Relaxed structures: W on GaSb(001)

The contact is strained to fit the semiconductor's face, in one or more orientations, and the learned potential PET-MAD chose the terminations. DFT then relaxed each cell, with the semiconductor's middle held.

A periodic cell with two interfaces (Ga44Sb44W81), relaxed in r2SCAN:
169
Lattice="4.3361 8.6722 0 -8.6722 4.3361 0 -3.7854 1.0974 40.2908" pbc="T T T"
Ga -2.168 2.168 0.766
Ga -6.504 6.504 0.766
Ga -2.168 6.504 0.766
Ga 2.168 6.504 0.766
Ga -2.168 10.84 0.766
Sb -6.504 4.336 2.3
Sb -2.168 4.336 2.3
Sb -6.504 8.672 2.3
Sb -2.168 8.672 2.3
Sb 2.168 8.672 2.3
Ga -8.672 4.336 3.833
Ga -4.336 4.336 3.833
Ga 0 4.336 3.833
Ga -4.336 8.672 3.833
Ga 0 8.672 3.833
Sb -4.336 2.168 5.366
Sb 0 2.168 5.366
Sb -4.336 6.504 5.366
Sb 0 6.504 5.366
Sb -4.336 10.84 5.366
Ga -2.147 2.13 6.885
Ga -6.464 6.446 6.913
Ga -2.177 6.38 6.876
Ga 2.178 6.599 6.892
Ga -2.226 10.906 6.93
Sb -2.177 8.606 8.286
Sb -6.524 8.71 8.313
Sb -2.086 4.251 8.489
Sb -6.536 4.372 8.647
Sb 2.142 8.704 8.55
Ga -4.277 3.087 9.486
Ga -8.762 5.458 9.848
Ga -4.335 8.695 9.768
Ga -0.171 9.258 9.835
Ga 0.158 3.772 9.947
Sb -1.959 5.971 12.032
Sb 2.094 7.287 12.034
Sb -3.501 10.202 12.045
Sb -3.559 2.982 12.142
Sb -5.045 7.319 12.077
Ga -0.614 8.747 12.241
Ga 0.685 4.403 12.289
Ga -0.583 1.578 12.379
Ga -6.485 4.475 12.509
W -5.707 9.486 13.845
W -4.313 12.348 13.825
W -1.423 3.714 13.89
W -4.255 5.19 13.851
W -7.159 6.626 13.908
W 0.061 6.602 13.911
W -2.867 8.065 13.853
W 1.53 9.508 13.864
W -1.392 10.958 13.862
W -3.57 3.001 15.315
W -6.451 4.437 15.338
W -9.331 5.873 15.321
W -2.124 5.887 15.305
W -4.999 7.333 15.325
W -7.893 8.767 15.315
W -0.665 8.787 15.295
W -3.565 10.233 15.308
W -6.433 11.667 15.294
W -1.39 3.718 16.912
W -4.279 5.163 16.909
W -7.171 6.608 16.926
W 0.057 6.608 16.906
W -2.833 8.056 16.901
W -5.724 9.5 16.903
W 1.5 9.498 16.903
W -1.389 10.94 16.906
W -4.279 12.386 16.904
W -3.557 2.994 18.437
W -6.447 4.439 18.448
W -9.34 5.883 18.442
W -2.111 5.888 18.439
W -5 7.331 18.443
W -7.895 8.776 18.442
W -0.665 8.776 18.432
W -3.556 10.22 18.439
W -6.449 11.666 18.433
W -1.389 3.717 20.011
W -4.28 5.163 20.012
W -7.17 6.607 20.016
W 0.055 6.608 20.009
W -2.833 8.052 20.006
W -5.725 9.497 20.007
W 1.501 9.497 20.008
W -1.389 10.943 20.008
W -4.28 12.39 20.006
W -3.555 2.994 21.578
W -6.445 4.442 21.58
W -9.34 5.884 21.576
W -2.11 5.883 21.578
W -5.003 7.329 21.581
W -7.893 8.773 21.581
W -0.669 8.776 21.567
W -3.556 10.219 21.576
W -6.447 11.662 21.57
W -1.388 3.716 23.122
W -4.276 5.162 23.118
W -7.172 6.608 23.118
W 0.056 6.604 23.111
W -2.835 8.051 23.108
W -5.726 9.495 23.11
W 1.501 9.498 23.112
W -1.387 10.946 23.111
W -4.277 12.39 23.105
W -3.544 2.987 24.709
W -6.439 4.451 24.709
W -9.35 5.879 24.702
W -2.102 5.881 24.71
W -5.01 7.325 24.715
W -7.899 8.769 24.718
W -0.668 8.78 24.687
W -3.557 10.224 24.695
W -6.448 11.657 24.688
W -4.255 5.152 26.145
W 0.079 6.61 26.146
W -2.856 8.067 26.125
W -5.72 9.458 26.129
W -1.365 10.968 26.125
W -4.28 12.38 26.118
W -1.392 3.678 26.175
W -7.195 6.633 26.161
W 1.464 9.49 26.152
Ga -9.384 5.715 27.74
Ga -2.055 5.943 27.697
Ga -0.708 8.735 27.684
Ga -6.436 11.664 27.653
Ga -6.486 4.543 27.753
Sb -3.499 10.295 27.886
Sb -3.558 3 27.996
Sb -4.985 7.197 28.012
Sb -7.964 8.793 27.983
Sb -5.932 10.908 30.286
Sb -6.008 4.388 30.42
Sb -10.132 5.133 30.439
Sb -1.713 6.167 30.393
Sb -1.505 9.079 30.352
Ga -3.941 5.49 31.729
Ga -3.762 9.882 31.772
Ga -8.076 10.006 31.752
Ga -7.943 5.456 31.878
Ga 0.598 9.767 31.888
Sb -3.767 3.324 33.345
Sb -3.864 7.648 33.339
Sb -8.082 7.719 33.282
Sb -8.114 11.997 33.49
Sb -3.761 11.98 33.45
Ga -5.953 3.265 34.925
Ga -10.289 7.601 34.925
Ga -5.953 7.601 34.925
Ga -1.617 7.601 34.925
Ga -5.953 11.938 34.925
Sb -10.289 5.433 36.458
Sb -5.953 5.433 36.458
Sb -1.617 5.433 36.458
Sb -5.953 9.77 36.458
Sb -1.617 9.77 36.458
Ga -8.121 5.433 37.991
Ga -3.785 5.433 37.991
Ga -8.121 9.77 37.991
Ga -3.785 9.77 37.991
Ga 0.551 9.77 37.991
Sb -3.785 3.265 39.524
Sb -8.121 7.601 39.524
Sb -3.785 7.601 39.524
Sb -8.121 11.938 39.524
Sb -3.785 11.938 39.524

A periodic cell with two interfaces (Ga26Sb25W48), relaxed in r2SCAN:
99
Lattice="4.3361 4.3361 0 -8.6722 4.3361 0 0.8607 0.0768 38.6404" pbc="T T T"
Ga -2.168 2.168 0.766
Ga 2.168 2.168 0.766
Ga -2.168 6.504 0.766
Sb -6.504 4.336 2.3
Sb -2.168 4.336 2.3
Sb 2.168 4.336 2.3
Ga -4.336 4.336 3.833
Ga 0 4.336 3.833
Ga 4.336 4.336 3.833
Sb 0 2.168 5.366
Sb -4.336 6.504 5.366
Sb 0 6.504 5.366
Ga -2.18 2.145 6.895
Ga 2.126 2.118 6.907
Ga -2.13 6.581 6.891
Sb 2.156 4.289 8.449
Sb -2.255 4.382 8.357
Sb -6.512 4.345 8.54
Ga -0.105 4.218 9.85
Ga -4.375 7.786 9.844
Ga -4.294 5.213 9.868
Sb -2.581 1.732 12.095
Sb 1.65 1.752 12.134
Ga -0.48 3.866 12.246
Ga 3.871 3.943 12.224
Sb -1.535 6.983 12.173
Ga -3.873 4.908 12.297
W -2.164 3.307 14.425
W -7.584 4.4 14.417
W 0.023 5.48 14.403
W -5.419 6.556 14.42
W 0.527 2.772 14.486
W -4.895 3.84 14.494
W 2.719 4.912 14.482
W -2.736 5.989 14.467
W -0.549 1.672 16.685
W -3.263 2.221 16.675
W 1.619 3.844 16.686
W -1.099 4.394 16.688
W -3.794 4.933 16.706
W -6.51 5.471 16.678
W -1.631 7.097 16.695
W -4.335 7.633 16.687
W 0.532 2.763 18.936
W -2.177 3.301 18.934
W -4.889 3.847 18.935
W -7.595 4.387 18.931
W 2.7 4.931 18.932
W -0.007 5.469 18.934
W -2.719 6.014 18.941
W -5.429 6.557 18.933
W -0.551 1.677 21.187
W -3.262 2.22 21.183
W 1.618 3.843 21.188
W -1.095 4.388 21.187
W -3.804 4.932 21.19
W -6.514 5.473 21.187
W -1.632 7.097 21.19
W -4.347 7.643 21.183
W 0.531 2.756 23.441
W -2.177 3.305 23.426
W -4.888 3.85 23.435
W -7.598 4.389 23.418
W 2.703 4.922 23.436
W -0.006 5.47 23.427
W -2.727 6.026 23.434
W -5.427 6.556 23.428
W -3.234 2.195 25.634
W -1.098 4.399 25.609
W -6.508 5.461 25.639
W -0.554 1.674 25.693
W 1.589 3.835 25.713
W -3.794 4.916 25.692
W -1.625 7.113 25.684
W -4.352 7.652 25.67
Ga -7.672 4.464 27.839
Ga 2.185 5.363 27.925
Sb -4.269 3.288 27.964
Sb -0.137 3.288 28.006
Sb -2.241 5.608 28.009
Sb -5.61 6.718 27.96
Ga 1.374 4.528 30.191
Ga -7.199 4.433 30.271
Ga -4.682 4.41 30.617
Sb 0.918 2.301 31.688
Sb -3.495 6.597 31.702
Sb -3.506 2.287 31.752
Ga -1.307 2.245 33.275
Ga -5.644 6.581 33.275
Ga -1.307 6.581 33.275
Sb -5.643 4.413 34.808
Sb -1.307 4.413 34.808
Sb 3.029 4.413 34.808
Ga -7.811 4.413 36.341
Ga -3.475 4.413 36.341
Ga 0.861 4.413 36.341
Sb -3.475 2.245 37.874
Sb 0.861 2.245 37.874
Sb -3.475 6.581 37.874

A periodic cell with two interfaces (Ga33Sb36W61), relaxed in r2SCAN:
130
Lattice="8.6722 0 0 0 8.6722 0 -1.9506 -2.1714 39.1546" pbc="T T T"
Ga 2.168 2.168 0.766
Ga 6.504 2.168 0.766
Ga 2.168 6.504 0.766
Ga 6.504 6.504 0.766
Sb 2.168 0 2.3
Sb 6.504 0 2.3
Sb 2.168 4.336 2.3
Sb 6.504 4.336 2.3
Ga 0 0 3.833
Ga 4.336 0 3.833
Ga 0 4.336 3.833
Ga 4.336 4.336 3.833
Sb 0 2.168 5.366
Sb 4.336 2.168 5.366
Sb 0 6.504 5.366
Sb 4.336 6.504 5.366
Ga 2.168 2.168 6.936
Ga 6.502 2.167 6.894
Ga 2.175 6.504 6.917
Ga 6.5 6.503 6.881
Sb 6.556 -0.016 8.397
Sb 6.554 4.35 8.398
Sb 2.139 -0.018 8.478
Sb 2.136 4.354 8.478
Ga 4.392 0.037 10.037
Ga 4.389 4.297 10.036
Ga -0.02 0.265 10.115
Ga -0.023 4.076 10.118
Sb 6.037 2.167 11.44
Sb 2.719 2.169 11.486
Sb 2.904 6.503 11.499
Sb 6.155 6.503 11.474
Ga 0.194 6.505 11.71
W 0.004 2.167 11.889
W 4.556 0.03 12.839
W 4.556 4.306 12.839
W 7.559 0.004 12.982
W 7.559 4.331 12.983
W 1.715 -0.018 13.071
W 1.714 4.354 13.071
W 3.695 2.168 14.214
W 6.547 2.168 14.226
W 3.723 6.504 14.214
W 6.548 6.504 14.25
W 0.819 2.168 14.313
W 0.791 6.504 14.295
W -0.218 -0.003 15.532
W 2.703 -0.007 15.519
W 5.58 -0.004 15.482
W -0.218 4.338 15.532
W 2.704 4.342 15.52
W 5.579 4.339 15.482
W 1.766 2.167 16.821
W 4.628 2.168 16.781
W 7.524 2.168 16.782
W 1.764 6.503 16.797
W 4.639 6.503 16.786
W 7.527 6.504 16.805
W 0.775 0 18.088
W 3.695 -0.004 18.077
W 6.556 0.001 18.072
W 0.776 4.336 18.09
W 3.694 4.34 18.079
W 6.558 4.335 18.073
W -0.154 2.168 19.354
W 2.727 2.168 19.358
W 5.625 2.169 19.358
W -0.15 6.503 19.353
W 2.727 6.503 19.361
W 5.628 6.502 19.358
W 4.638 -0.001 20.642
W 1.778 0 20.651
W 7.548 0.001 20.668
W 1.781 4.336 20.66
W 4.64 4.336 20.65
W 7.549 4.335 20.668
W 0.825 2.169 21.925
W 6.599 2.169 21.89
W 0.824 6.503 21.928
W 6.6 6.502 21.889
W 3.733 2.169 21.956
W 3.73 6.503 21.953
W -0.162 0 23.183
W 2.698 0 23.231
W 5.6 -0.001 23.2
W -0.164 4.336 23.189
W 5.597 4.336 23.218
W 2.703 4.336 23.271
W -1.149 2.168 24.398
W 1.745 2.167 24.406
W 4.659 2.156 24.387
W -1.15 6.505 24.399
W 1.749 6.505 24.4
W 4.66 6.512 24.389
Sb 6.526 0.003 25.904
Sb 6.513 4.336 25.93
Sb 2.417 -0.006 26.096
Sb 2.269 4.34 26.198
Ga 0.263 2.122 26.606
Ga 0.262 6.537 26.606
Ga 4.543 0 27.671
Ga 4.484 4.337 27.657
Sb 0.218 -1.487 29.2
Sb 0.218 1.479 29.201
Sb 4.563 2.164 29.18
Sb 4.566 6.507 29.18
Ga 2.39 2.107 30.695
Ga 6.729 2.111 30.701
Ga 2.391 6.561 30.695
Ga 6.73 6.553 30.702
Sb 2.343 4.334 32.185
Sb 6.764 4.332 32.193
Sb 2.404 -0.002 32.293
Sb 6.704 -0.004 32.293
Ga 0.217 -0.003 33.789
Ga 4.554 -0.003 33.789
Ga 0.217 4.333 33.789
Ga 4.554 4.333 33.789
Sb 0.217 2.165 35.322
Sb 4.554 2.165 35.322
Sb 0.217 6.501 35.322
Sb 4.554 6.501 35.322
Ga 2.386 2.165 36.855
Ga 6.722 2.165 36.855
Ga 2.386 6.501 36.855
Ga 6.722 6.501 36.855
Sb 2.386 -0.003 38.388
Sb 6.722 -0.003 38.388
Sb 2.386 4.333 38.388
Sb 6.722 4.333 38.388

A periodic cell with two interfaces (Ga18Sb16W30), relaxed in r2SCAN:
64
Lattice="4.3361 4.3361 0 -4.3361 4.3361 0 -0.0221 -0.0062 36.8452" pbc="T T T"
Ga -2.168 2.168 0.766
Ga 2.168 2.168 0.766
Sb -2.168 4.336 2.3
Sb 2.168 4.336 2.3
Ga -4.336 4.336 3.833
Ga 0 4.336 3.833
Sb 0 2.168 5.366
Sb 0 6.504 5.366
Ga -2.168 2.167 6.9
Ga -2.168 6.503 6.9
Sb -1.827 4.335 8.433
Sb 1.827 4.335 8.434
Ga -4.336 4.337 9.055
Sb 0 2.177 10.887
Sb 0 6.491 10.886
Ga -2.136 4.333 11.204
Ga 2.136 4.334 11.204
W -2.168 2.166 12.777
W -4.336 4.334 12.752
W 0 4.334 12.849
W -2.168 6.502 12.776
W 0.001 2.168 14.414
W -2.169 4.332 14.389
W 2.169 4.335 14.389
W -0.001 6.499 14.414
W -2.168 2.166 16.033
W -4.336 4.334 16.022
W 0 4.334 16.048
W -2.168 6.502 16.03
W -2.167 4.333 17.647
W 2.167 4.334 17.647
W 0.002 2.165 17.673
W -0.002 6.502 17.673
W -2.168 2.165 19.29
W -4.336 4.333 19.29
W 0 4.333 19.3
W -2.168 6.501 19.291
W -2.167 4.332 20.887
W 2.168 4.335 20.887
W 0.01 2.164 20.962
W -0.009 6.502 20.961
W -2.169 2.165 22.522
W -4.336 4.332 22.544
W 0 4.334 22.547
W -2.168 6.501 22.568
W -2.17 4.289 24.11
W 2.168 4.377 24.11
Ga -0.058 2.163 24.321
Ga 0.063 6.503 24.335
Ga -2.145 6.501 25.715
Sb -2.195 4.041 26.891
Sb 2.139 4.623 26.891
Ga -0.027 4.329 28.42
Ga 4.309 4.333 28.419
Sb -0.008 2.162 29.959
Sb -0.037 6.499 29.956
Ga 2.146 2.162 31.48
Ga 2.146 6.498 31.48
Sb -2.19 4.33 33.013
Sb 2.146 4.33 33.013
Ga -0.022 4.33 34.546
Ga 4.314 4.33 34.546
Sb -0.022 2.162 36.079
Sb -0.022 6.498 36.079
